Relaxed structures from a DFT study of a regular Hf-O bond near the interface of amorphous HfO2 on amorphous InGaZnO4

They can include metastable forms and reference structures, such as a clean host or a free molecule. Learned potentials proposed many of the starting structures, and made any amorphous part.

A reaction's end (Ga20H2Hf40In20O160Zn20), relaxed in r2SCAN:
262
Lattice="11 0 0 0 11 0 0 0 26.3517" pbc="T T T"
O 7.859 1.024 0.072
O 6.042 8.378 0.122
In 1.729 9.292 0.235
O 5.179 0.068 0.47
O 4.376 5.686 0.453
Ga 0.877 4.332 0.719
O 3.435 8.245 0.684
In 9.515 2.166 0.882
O 10.381 5.586 0.902
Zn 5.241 2.005 0.999
O 0.216 7.949 1.126
Zn 6.981 7.491 1.605
O 7.617 9.762 1.554
O 7.179 5.418 1.707
In 4.842 9.552 1.826
O 0.749 10.284 1.845
In 1.883 1.034 1.894
In 9.697 9.563 1.854
O 0.762 2.838 1.984
O 1.843 5.355 1.996
Zn 7.27 0.588 2.076
O 3.66 2.142 2.185
Ga 8.994 5.507 2.245
In 3.642 6.584 2.224
O 8.794 7.451 2.3
O 6.626 2.412 2.359
Ga 0.654 6.76 2.478
O 9.264 0.849 2.634
O 9.227 3.657 2.637
O 5.364 7.738 2.793
O 3.204 10.438 2.832
Zn 2.942 3.754 2.893
Zn 6.189 4.196 2.908
O 1.986 7.816 3.14
O 5.846 10.853 3.4
O 4.502 4.857 3.466
Ga 1.615 9.608 3.564
Zn 4.237 0.937 3.702
O 10.459 5.928 3.651
Zn 8.157 2.452 3.849
In 0.106 3.844 3.779
O 10.341 9.297 3.921
O 1.23 0.633 4.076
O 7.675 5.998 4.53
In 9.132 7.611 4.511
In 10.201 0.386 4.577
O 1.989 3.984 4.586
In 5.799 7.199 4.761
Ga 6.85 10.39 4.839
O 3.681 6.811 4.937
O 6.777 3.28 5.019
O 7.308 8.664 4.99
O 8.182 0.691 5.221
O 10.173 2.647 5.177
O 3.756 1.754 5.373
O 2.06 9.434 5.423
In 3.656 4.796 5.534
Ga 7.271 4.816 5.881
In 2.034 0.644 6.057
Zn 5.444 2.166 6.06
Ga 3.003 8.01 6.105
O 5.991 0.108 6.32
O 5.65 5.608 6.319
O 9.923 7.542 6.468
O 10.97 10.768 6.478
O 4.773 8.478 6.67
Zn 0.403 8.823 6.735
Ga 10.637 3.075 6.912
Ga 7.763 0.999 7.077
O 0.078 4.789 7.386
O 8.339 4.91 7.385
O 1.828 7.44 7.381
Ga 4.89 10.144 7.443
O 1.017 1.956 7.548
O 3.276 4.48 7.549
Ga 9.764 6.111 7.561
O 6.488 2.265 7.694
Zn 5.61 6.998 7.698
O 3.158 10.733 7.653
O 9.212 2.194 7.769
Zn 1.746 5.616 8.056
O 8.486 10.625 8.072
In 10.438 0.421 8.429
O 7.213 7.308 8.702
O 0.609 9.549 8.794
In 7.814 3.493 8.925
O 5.758 10.405 9.016
Zn 2.06 2.349 9.078
Ga 4.236 4.577 9.2
O 4.516 6.472 9.186
Ga 2.382 10.049 9.214
O 10.222 6.67 9.309
In 7.588 9.23 9.267
Zn 5.548 1.374 9.411
O 3.99 2.72 9.492
O 6.115 4.514 9.985
O 2.396 5.425 10.043
Ga 10.891 8.325 9.988
O 3.625 8.931 9.963
O 2.182 0.554 10.183
O 7.191 1.982 10.276
O 10.165 0.899 10.408
Ga 3.148 7.158 10.462
O 9.01 3.988 10.626
In 6.302 6.633 10.553
O 9.316 9.045 10.617
O 1.33 2.848 10.832
Ga 9.605 5.721 10.79
O 1.361 7.879 11.01
O 6.515 8.825 11.097
Ga 4.906 9.835 11.094
O 5.053 0.668 11.273
In 8.378 0.715 11.357
In 3.468 1.972 11.457
Zn 0.752 0.804 11.556
Ga 1.676 4.469 11.582
O 8.147 6.45 11.631
Zn 6.787 3.39 11.7
O 4.503 6.768 11.785
O 0.004 5.305 11.905
O 3.441 4.007 12.163
In 9.87 3.284 12.511
In 8.479 8.452 12.523
O 4.149 9.4 12.743
O 0.737 10.062 12.72
O 7.938 2.203 12.878
Ga 4.431 5.328 12.886
Ga 1.02 8.249 12.868
O 2.459 1.212 13.041
O 8.246 10.527 13.013
O 6.139 4.563 13.126
O 10.742 1.567 13.211
O 10.347 7.558 13.344
O 2.004 6.745 13.473
O 1.089 3.934 13.581
Zn 2.702 10.344 13.587
Zn 7.688 5.835 13.724
Zn 5.467 8.507 13.732
O 7.109 7.669 13.839
Zn 10.349 10.713 13.902
O 9.35 4.678 13.986
Hf 0.219 5.757 14.147
Hf 1.459 2.159 14.482
Hf 7.521 0.983 14.632
O 4.293 5.657 14.716
O 1.759 8.826 14.909
O 5.781 2.286 15.082
O 3.46 0.015 15.286
Hf 5.636 4.261 15.39
Hf 2.971 7.207 15.354
O 9.096 10.911 15.379
O 4.606 8.47 15.514
H 3.871 10.15 15.473
O 0.75 0.344 15.584
O 8.511 2.367 15.74
O 7.314 5.204 15.668
O 6.277 10.796 15.674
O 2.916 2.679 15.813
O 1.646 5.661 15.829
O 0.121 2.839 15.912
O 10.198 6.021 15.921
Hf 9.168 4.288 16.2
Hf 4.606 1.28 16.5
Hf 10.077 1.187 16.598
Hf 1.136 9.65 16.769
O 7.485 7.997 16.987
Hf 5.879 9.195 16.985
O 2.318 7.792 17.227
O 10.721 8.197 17.199
H 4.467 10.572 17.165
O 5.374 4.252 17.33
Hf 1.781 3.35 17.469
Hf 0.582 6.368 17.475
O 10.867 4.314 17.671
O 10.463 10.57 17.841
O 5.035 7.394 17.898
O 8.285 4.62 17.961
O 5.873 1.405 18.083
Hf 6.696 6.117 18.143
O 3.484 2.276 18.247
Hf 8.981 8.694 18.203
O 2.369 10.273 18.183
O 9.32 1.956 18.323
O 1.033 1.91 18.558
O 2.091 5.127 18.576
O 7.913 10.363 18.559
O 5.27 9.692 18.93
Hf 3.528 8.451 19.046
Hf 5.219 3.19 19.161
Hf 9.79 3.764 19.316
O 10.556 6.103 19.344
O 8.061 7.146 19.259
Hf 9.637 0.397 19.649
Hf 2.554 0.807 19.639
O 5.792 5.283 19.697
O 1.629 7.76 19.735
Hf 6.297 0.213 19.843
O 9.945 8.895 20.02
O 6.835 2.51 20.199
O 4.538 1.245 20.384
Hf 1.354 5.746 20.4
O 0.495 0.143 20.574
O 8.61 4.755 20.561
O 2.931 9.911 20.597
O 0.411 3.993 20.707
O 4.219 7.562 20.708
O 9.676 2.173 20.779
O 4.149 3.797 20.792
Hf 9.234 6.664 20.944
O 8.109 0.122 20.951
Hf 0.76 9.109 21.084
O 2.251 1.968 21.342
Hf 4.65 5.682 21.596
O 5.982 9.932 21.606
Hf 7.514 3.532 21.771
O 0.137 6.98 21.787
Hf 0.372 2.208 21.869
O 7.893 7.805 21.901
O 2.522 5.889 22.009
Hf 4.096 2.303 22.317
O 6.489 5.192 22.294
Hf 4.153 9.193 22.279
Hf 7.885 9.751 22.447
O 2.064 8.656 22.625
O 10.091 9.531 22.595
O 3.966 0.199 22.849
O 6.13 2.39 22.889
O 8.929 5.604 22.886
O 5.077 7.371 23.125
O 4.134 4.262 23.214
O 8.68 2.872 23.294
O 0.606 0.791 23.453
O 0.385 3.374 23.515
Hf 1.514 6.928 23.471
Hf 7.231 6.697 23.586
O 8.51 0.087 24.041
O 7.272 8.719 24.166
O 3.247 2.105 24.3
Hf 9.674 4.393 24.369
Hf 10.397 10.399 24.395
O 3.94 9.243 24.526
O 6.107 0.269 24.566
Hf 7.277 1.969 24.599
O 0.076 5.995 24.621
O 2.941 6.308 24.72
Hf 4.107 0.221 24.87
O 5.875 5.796 24.899
O 0.598 8.602 24.9
Hf 1.191 2.052 25
Hf 4.001 4.323 25.181
O 8.471 6.308 25.293
Hf 4.568 7.39 25.333
O 5.566 3.028 25.723
O 8.238 3.565 25.661
Hf 7.256 10.001 25.811
O 10.782 0.805 25.927
O 10.746 3.337 25.927
Hf 10.139 7.252 25.889
O 9.299 9.239 25.938
O 2.258 3.669 26.015
O 2.368 0.365 26.111
Zn 6.862 4.819 26.259

A reaction's end (Ga20H2Hf40In20O160Zn20), relaxed in r2SCAN:
262
Lattice="11 0 0 0 11 0 0 0 26.3517" pbc="T T T"
O 7.9 1.027 0.069
O 6.081 8.376 0.113
In 1.757 9.291 0.253
O 4.432 5.688 0.436
O 5.212 0.07 0.466
Ga 0.903 4.335 0.719
O 3.474 8.246 0.67
In 9.551 2.159 0.888
O 10.394 5.579 0.878
Zn 5.258 2.009 0.997
O 0.235 7.944 1.13
O 7.643 9.767 1.542
Zn 6.998 7.484 1.602
O 7.203 5.414 1.696
In 4.868 9.557 1.824
In 1.899 1.037 1.896
In 9.716 9.557 1.855
O 0.766 10.284 1.851
O 0.789 2.849 1.994
O 1.869 5.371 1.985
Zn 7.288 0.592 2.069
O 3.677 2.15 2.189
Ga 9.02 5.504 2.227
In 3.67 6.588 2.196
O 8.807 7.447 2.303
O 6.637 2.417 2.365
Ga 0.683 6.77 2.492
O 9.278 0.85 2.639
O 9.243 3.655 2.642
O 5.381 7.741 2.79
O 3.22 10.444 2.826
Zn 2.963 3.763 2.905
Zn 6.2 4.208 2.909
O 2.015 7.831 3.138
O 5.859 10.857 3.4
O 4.515 4.884 3.471
O 10.477 5.928 3.642
Ga 1.635 9.621 3.576
Zn 4.246 0.937 3.707
In 0.115 3.842 3.791
Zn 8.152 2.458 3.852
O 10.339 9.295 3.925
O 1.23 0.633 4.084
O 7.669 6.003 4.541
In 9.128 7.611 4.511
In 10.193 0.385 4.581
O 2.003 4.007 4.59
In 5.8 7.203 4.766
Ga 6.84 10.395 4.856
O 6.772 3.292 5.024
O 3.69 6.841 4.963
O 7.301 8.668 4.998
O 8.165 0.703 5.224
O 10.19 2.647 5.192
O 3.741 1.747 5.375
O 2.072 9.457 5.436
In 3.65 4.827 5.554
Ga 7.262 4.826 5.896
In 2.017 0.655 6.077
Zn 5.42 2.191 6.056
Ga 3.002 8.034 6.13
O 5.966 0.113 6.334
O 5.639 5.617 6.333
O 9.918 7.537 6.466
O 10.957 10.759 6.479
O 4.751 8.507 6.729
Zn 0.389 8.819 6.756
Ga 10.617 3.079 6.936
Ga 7.713 1.013 7.081
O 0.06 4.792 7.419
O 8.326 4.922 7.402
O 1.813 7.456 7.391
Ga 4.859 10.181 7.485
O 0.986 1.95 7.589
O 3.265 4.519 7.574
Ga 9.752 6.125 7.582
O 6.44 2.289 7.698
Zn 5.546 6.991 7.727
O 3.125 10.774 7.707
O 9.17 2.197 7.756
O 8.427 10.615 8.048
Zn 1.724 5.637 8.079
In 10.377 0.406 8.407
O 7.177 7.308 8.69
O 0.574 9.557 8.818
In 7.783 3.495 8.924
O 5.714 10.464 9.068
Zn 1.99 2.31 9.158
Ga 2.343 10.046 9.248
Ga 4.175 4.571 9.253
O 4.482 6.475 9.253
O 10.232 6.7 9.322
In 7.532 9.232 9.268
Zn 5.458 1.451 9.457
O 3.894 2.728 9.572
O 6.068 4.51 10.015
O 3.608 8.944 9.976
O 2.361 5.443 10.092
Ga 10.87 8.362 10.057
O 2.116 0.51 10.284
O 7.15 1.992 10.265
O 10.091 0.933 10.362
Ga 3.113 7.187 10.522
O 8.99 3.999 10.604
In 6.289 6.632 10.551
O 9.249 9.058 10.593
Ga 9.581 5.731 10.772
O 1.291 2.814 10.921
O 1.358 7.937 11.07
O 6.434 8.8 11.084
Ga 4.885 9.907 11.07
O 4.992 0.739 11.318
In 8.333 0.723 11.35
Zn 0.616 0.63 11.562
In 3.319 1.905 11.597
Ga 1.629 4.469 11.603
O 8.137 6.478 11.61
Zn 6.734 3.384 11.692
O 10.956 5.299 11.911
O 4.493 6.796 11.873
O 3.383 3.98 12.194
In 9.828 3.285 12.493
In 8.536 8.479 12.534
O 0.238 9.963 12.571
O 4.179 9.484 12.747
O 7.873 2.214 12.876
Ga 4.386 5.291 12.888
Ga 1.002 8.343 12.962
O 7.972 10.527 12.957
O 10.655 1.522 13.123
O 6.136 4.596 13.13
O 2.471 1.083 13.308
O 10.333 7.527 13.4
Zn 5.462 8.294 13.44
O 1.963 6.742 13.452
O 0.975 3.894 13.595
Zn 7.701 5.86 13.731
O 7.172 7.671 13.841
Zn 10.173 10.72 13.934
O 9.245 4.664 13.989
Zn 3.127 10.388 14.029
Hf 0.165 5.755 14.142
Hf 7.27 0.956 14.549
Hf 1.244 2.116 14.528
O 4.196 5.518 14.726
O 5.528 2.244 14.82
O 1.828 8.93 14.771
O 4.704 8.209 15.248
Hf 5.621 4.214 15.291
Hf 2.954 7.182 15.273
O 8.805 10.831 15.333
O 0.506 0.302 15.533
O 10.663 2.723 15.738
O 8.135 2.317 15.764
O 1.59 5.686 15.758
O 5.962 10.886 15.778
O 2.63 2.635 15.912
O 7.195 5.239 15.865
O 10.132 5.97 15.927
O 3.246 10.996 15.948
Hf 9.155 4.194 16.166
H 3.635 10.186 16.425
Hf 4.623 1.5 16.545
Hf 9.772 1.096 16.55
Hf 5.809 9.02 16.799
Hf 1.14 9.714 16.759
O 7.554 8.05 16.954
O 5.039 3.649 17.068
O 2.256 7.777 17.133
O 10.726 8.224 17.122
H 3.937 9.226 17.118
Hf 0.579 6.368 17.413
O 10.993 4.245 17.573
Hf 1.888 3.351 17.666
O 5.153 7.294 17.835
O 10.475 10.594 17.821
O 8.425 4.597 17.965
Hf 6.916 6.152 18.023
O 5.875 1.365 18.078
Hf 9.039 8.77 18.182
O 9.334 1.982 18.311
O 2.225 10.269 18.311
O 3.458 2.143 18.351
O 2.186 5.177 18.572
O 8.042 10.47 18.578
O 5.342 9.768 18.746
O 1.006 2.036 18.83
Hf 3.593 8.497 18.924
Hf 5.279 3.136 19.17
O 8.165 7.171 19.218
Hf 9.937 3.76 19.282
O 10.633 6.063 19.297
O 5.912 5.095 19.364
Hf 9.713 0.443 19.668
Hf 2.574 0.788 19.737
O 1.701 7.782 19.705
Hf 6.363 0.184 19.823
O 10.018 8.9 19.992
O 6.907 2.456 20.19
O 4.616 1.246 20.427
Hf 1.438 5.803 20.382
O 8.707 4.74 20.517
O 0.555 0.137 20.635
O 4.318 7.519 20.606
O 3.056 9.888 20.587
O 9.729 2.216 20.784
O 4.221 3.823 20.783
O 0.494 4.053 20.751
Hf 9.303 6.642 20.916
O 8.188 0.125 20.969
Hf 0.82 9.098 21.055
O 2.321 1.979 21.42
O 6.048 9.895 21.537
Hf 4.67 5.707 21.595
Hf 7.614 3.515 21.725
O 0.192 6.999 21.757
Hf 0.432 2.262 21.882
O 7.97 7.791 21.872
O 2.577 5.917 22.018
O 6.548 5.208 22.165
Hf 4.22 9.188 22.239
Hf 4.178 2.313 22.327
Hf 7.963 9.737 22.433
O 2.119 8.666 22.608
O 10.129 9.515 22.603
O 4.042 0.19 22.842
O 6.209 2.424 22.889
O 8.972 5.576 22.855
O 5.108 7.344 23.081
O 4.186 4.276 23.213
O 8.755 2.865 23.287
O 0.634 0.811 23.46
O 0.451 3.397 23.536
Hf 7.276 6.681 23.54
Hf 1.56 6.951 23.477
O 8.551 0.076 24.042
O 7.289 8.706 24.137
O 3.309 2.104 24.31
Hf 9.716 4.399 24.37
Hf 10.445 10.404 24.392
O 4.007 9.229 24.503
O 6.15 0.283 24.565
Hf 7.338 1.973 24.587
O 0.115 6.008 24.605
O 2.98 6.318 24.72
Hf 4.151 0.207 24.863
O 5.924 5.791 24.861
O 0.646 8.608 24.901
Hf 1.237 2.047 25.009
Hf 4.035 4.32 25.178
O 8.517 6.31 25.25
Hf 4.623 7.39 25.311
O 8.272 3.574 25.646
O 5.606 3.045 25.734
Hf 7.295 9.999 25.795
O 10.828 0.798 25.939
O 10.78 3.325 25.93
Hf 10.171 7.254 25.876
O 9.331 9.233 25.926
O 2.293 3.674 26.02
O 2.408 0.355 26.108
Zn 6.872 4.805 26.251

A reaction's end (Ga20H2Hf40In20O160Zn20), relaxed in r2SCAN:
262
Lattice="11 0 0 0 11 0 0 0 26.3517" pbc="T T T"
O 7.908 1.038 0.054
O 6.068 8.422 0.09
In 1.723 9.34 0.212
O 5.176 0.113 0.5
O 4.353 5.758 0.46
Ga 0.886 4.357 0.708
O 3.431 8.297 0.702
In 9.547 2.197 0.877
O 10.417 5.639 0.925
Zn 5.242 2.053 0.995
O 0.206 8.003 1.101
O 7.641 9.782 1.547
Zn 6.989 7.508 1.575
O 7.193 5.439 1.668
In 4.84 9.586 1.842
O 0.748 10.319 1.844
In 1.893 1.058 1.921
In 9.708 9.583 1.851
O 0.745 2.85 1.972
O 1.85 5.367 2
Zn 7.277 0.613 2.054
O 3.668 2.168 2.206
Ga 8.996 5.533 2.242
In 3.624 6.629 2.246
O 8.791 7.472 2.318
O 6.635 2.44 2.352
Ga 0.628 6.77 2.439
O 9.259 0.889 2.646
O 9.23 3.686 2.638
O 5.374 7.763 2.782
Zn 2.954 3.793 2.887
Zn 6.187 4.232 2.854
O 3.2 10.453 2.862
O 1.952 7.829 3.132
O 5.856 10.88 3.397
O 4.519 4.886 3.465
Ga 1.595 9.621 3.573
Zn 4.238 0.953 3.72
O 10.462 5.947 3.655
Zn 8.144 2.47 3.831
In 0.108 3.862 3.783
O 10.343 9.316 3.924
O 1.224 0.64 4.098
O 7.669 5.995 4.522
In 9.132 7.62 4.514
In 10.191 0.404 4.586
O 1.999 3.997 4.583
In 5.799 7.195 4.749
Ga 6.845 10.389 4.837
O 3.674 6.822 4.926
O 6.783 3.261 5.042
O 7.3 8.662 4.996
O 8.175 0.681 5.236
O 10.194 2.654 5.19
O 3.74 1.743 5.4
O 2.046 9.433 5.438
In 3.659 4.802 5.541
Ga 7.265 4.813 5.874
In 2.019 0.636 6.085
Zn 5.433 2.166 6.065
Ga 2.99 8.006 6.107
O 5.971 0.093 6.32
O 5.64 5.609 6.31
O 9.914 7.535 6.476
O 10.955 10.762 6.492
O 4.75 8.47 6.692
Zn 0.393 8.816 6.744
Ga 10.628 3.062 6.935
Ga 7.733 0.982 7.083
O 0.072 4.776 7.41
O 8.329 4.902 7.383
O 1.82 7.427 7.389
Ga 4.87 10.141 7.453
O 0.995 1.936 7.61
O 3.281 4.467 7.561
Ga 9.756 6.099 7.566
O 6.457 2.243 7.709
Zn 5.557 6.971 7.713
O 3.135 10.726 7.699
O 9.188 2.179 7.768
Zn 1.747 5.599 8.065
O 8.453 10.612 8.092
In 10.402 0.404 8.435
O 7.178 7.281 8.7
O 0.59 9.542 8.822
In 7.779 3.475 8.911
O 5.734 10.398 9.029
Zn 2.033 2.286 9.157
Ga 4.202 4.528 9.237
O 4.483 6.439 9.216
Ga 2.371 10.007 9.25
O 10.205 6.658 9.32
In 7.544 9.2 9.264
Zn 5.487 1.359 9.44
O 3.942 2.671 9.554
O 6.087 4.486 9.979
Ga 10.868 8.309 10.01
O 3.613 8.896 10.008
O 2.378 5.375 10.074
O 2.173 0.481 10.281
O 7.146 1.968 10.279
O 10.099 0.913 10.414
Ga 3.126 7.117 10.498
O 8.981 3.957 10.603
In 6.284 6.598 10.553
O 9.284 9.038 10.617
Ga 9.598 5.682 10.788
O 1.333 2.763 10.939
O 1.343 7.856 11.025
O 6.479 8.783 11.104
Ga 4.877 9.801 11.147
O 5.043 0.63 11.317
In 8.292 0.646 11.324
Zn 0.67 0.681 11.542
In 3.415 1.872 11.574
Ga 1.697 4.421 11.631
O 8.139 6.417 11.622
Zn 6.772 3.357 11.692
O 4.499 6.74 11.824
O 10.985 5.207 11.896
O 3.479 3.941 12.139
In 9.875 3.206 12.442
In 8.468 8.415 12.521
O 0.668 10.031 12.708
O 4.137 9.387 12.812
O 7.932 2.141 12.878
Ga 4.447 5.26 12.878
Ga 1.015 8.216 12.9
O 8.132 10.482 12.984
O 6.16 4.527 13.114
O 10.811 1.542 13.193
O 10.333 7.489 13.318
O 2.672 1.153 13.365
O 1.996 6.636 13.414
O 1.169 3.916 13.595
Zn 7.727 5.777 13.711
Zn 5.45 8.383 13.697
O 7.123 7.612 13.848
Zn 2.726 10.271 13.788
Zn 10.322 10.702 13.906
O 9.377 4.578 13.956
Hf 0.191 5.695 14.127
Hf 1.416 2.17 14.548
Hf 7.42 0.958 14.581
O 4.279 5.546 14.712
O 1.719 8.719 14.786
O 5.643 2.233 15.01
Hf 2.952 7.1 15.297
O 8.985 10.877 15.314
Hf 5.659 4.202 15.384
O 4.639 8.303 15.498
O 0.689 0.325 15.552
O 7.363 5.103 15.606
O 8.361 2.307 15.739
H 3.828 9.669 15.71
O 6.06 10.753 15.658
O 10.95 2.832 15.849
O 1.62 5.617 15.818
O 3.284 10.501 15.825
O 10.172 5.944 15.91
O 2.876 2.538 15.999
Hf 9.18 4.21 16.203
Hf 4.567 1.072 16.409
Hf 9.976 1.15 16.549
Hf 1.17 9.643 16.728
O 7.583 7.744 16.916
Hf 6.055 9.034 16.969
O 10.731 8.182 17.125
O 2.354 7.791 17.156
O 5.437 4.399 17.32
Hf 0.551 6.348 17.458
Hf 1.803 3.363 17.623
O 10.863 4.267 17.739
O 10.337 10.529 17.745
H 3.339 0.916 17.814
O 5.735 1.575 17.913
O 8.287 4.569 17.987
O 5.164 7.472 17.991
Hf 6.763 6.087 18.133
Hf 9.001 8.634 18.176
O 7.538 10.055 18.224
O 9.306 1.897 18.303
O 4.93 10.015 18.412
O 2.082 10.098 18.379
O 1.023 1.788 18.498
O 2.034 5.299 18.56
O 3.3 2.978 18.852
Hf 3.513 8.495 18.994
Hf 5.248 3.273 19.103
O 10.514 6.185 19.344
O 8.09 7.153 19.303
Hf 9.724 3.687 19.358
Hf 9.888 0.359 19.633
Hf 2.64 0.822 19.562
Hf 6.3 0.269 19.657
O 5.795 5.353 19.705
O 1.674 7.77 19.742
O 10.038 9.107 19.905
O 6.941 2.392 20.034
O 4.597 1.224 20.305
Hf 1.315 5.794 20.384
O 8.17 0.017 20.631
O 0.663 0.194 20.649
O 3.033 9.927 20.592
O 0.41 4.004 20.656
O 8.605 4.678 20.681
O 4.282 7.635 20.677
O 9.82 2.08 20.752
Hf 9.214 6.604 20.999
Hf 0.855 9.134 21.035
O 4.909 3.707 21.097
O 2.372 2.101 21.303
O 6.01 9.991 21.402
Hf 7.146 3.561 21.673
Hf 4.697 5.805 21.658
Hf 0.485 2.21 21.833
O 0.148 7.043 21.763
O 7.926 7.883 21.86
O 2.553 5.897 21.956
Hf 4.203 9.239 22.235
O 6.545 5.379 22.335
Hf 7.927 9.828 22.308
Hf 4.122 2.268 22.368
O 10.099 9.614 22.519
O 2.121 8.674 22.596
O 4.042 0.208 22.857
O 6.13 2.285 22.942
O 9.005 5.82 22.968
O 8.538 3.074 23.15
O 5.083 7.437 23.114
O 4.097 4.297 23.253
O 0.692 0.807 23.447
O 0.363 3.366 23.49
Hf 1.532 6.96 23.452
Hf 7.274 6.822 23.631
O 8.557 0.233 23.907
O 7.305 8.857 24.081
O 3.278 2.097 24.334
Hf 9.694 4.386 24.273
Hf 10.407 10.449 24.333
O 6.137 0.292 24.61
Hf 7.358 1.978 24.553
O 0.103 6.011 24.611
O 3.928 9.273 24.554
O 2.946 6.351 24.701
O 0.615 8.636 24.85
Hf 4.138 0.23 24.905
O 5.888 5.874 24.909
Hf 1.216 2.069 25.01
Hf 4.022 4.363 25.206
O 8.44 6.418 25.371
Hf 4.552 7.43 25.361
O 8.298 3.574 25.614
O 5.6 3.102 25.748
Hf 7.284 10.029 25.802
O 10.791 0.835 25.889
O 10.766 3.381 25.904
Hf 10.162 7.283 25.853
O 9.319 9.296 25.875
O 2.28 3.69 26.02
O 2.378 0.399 26.135
Zn 6.916 4.838 26.204
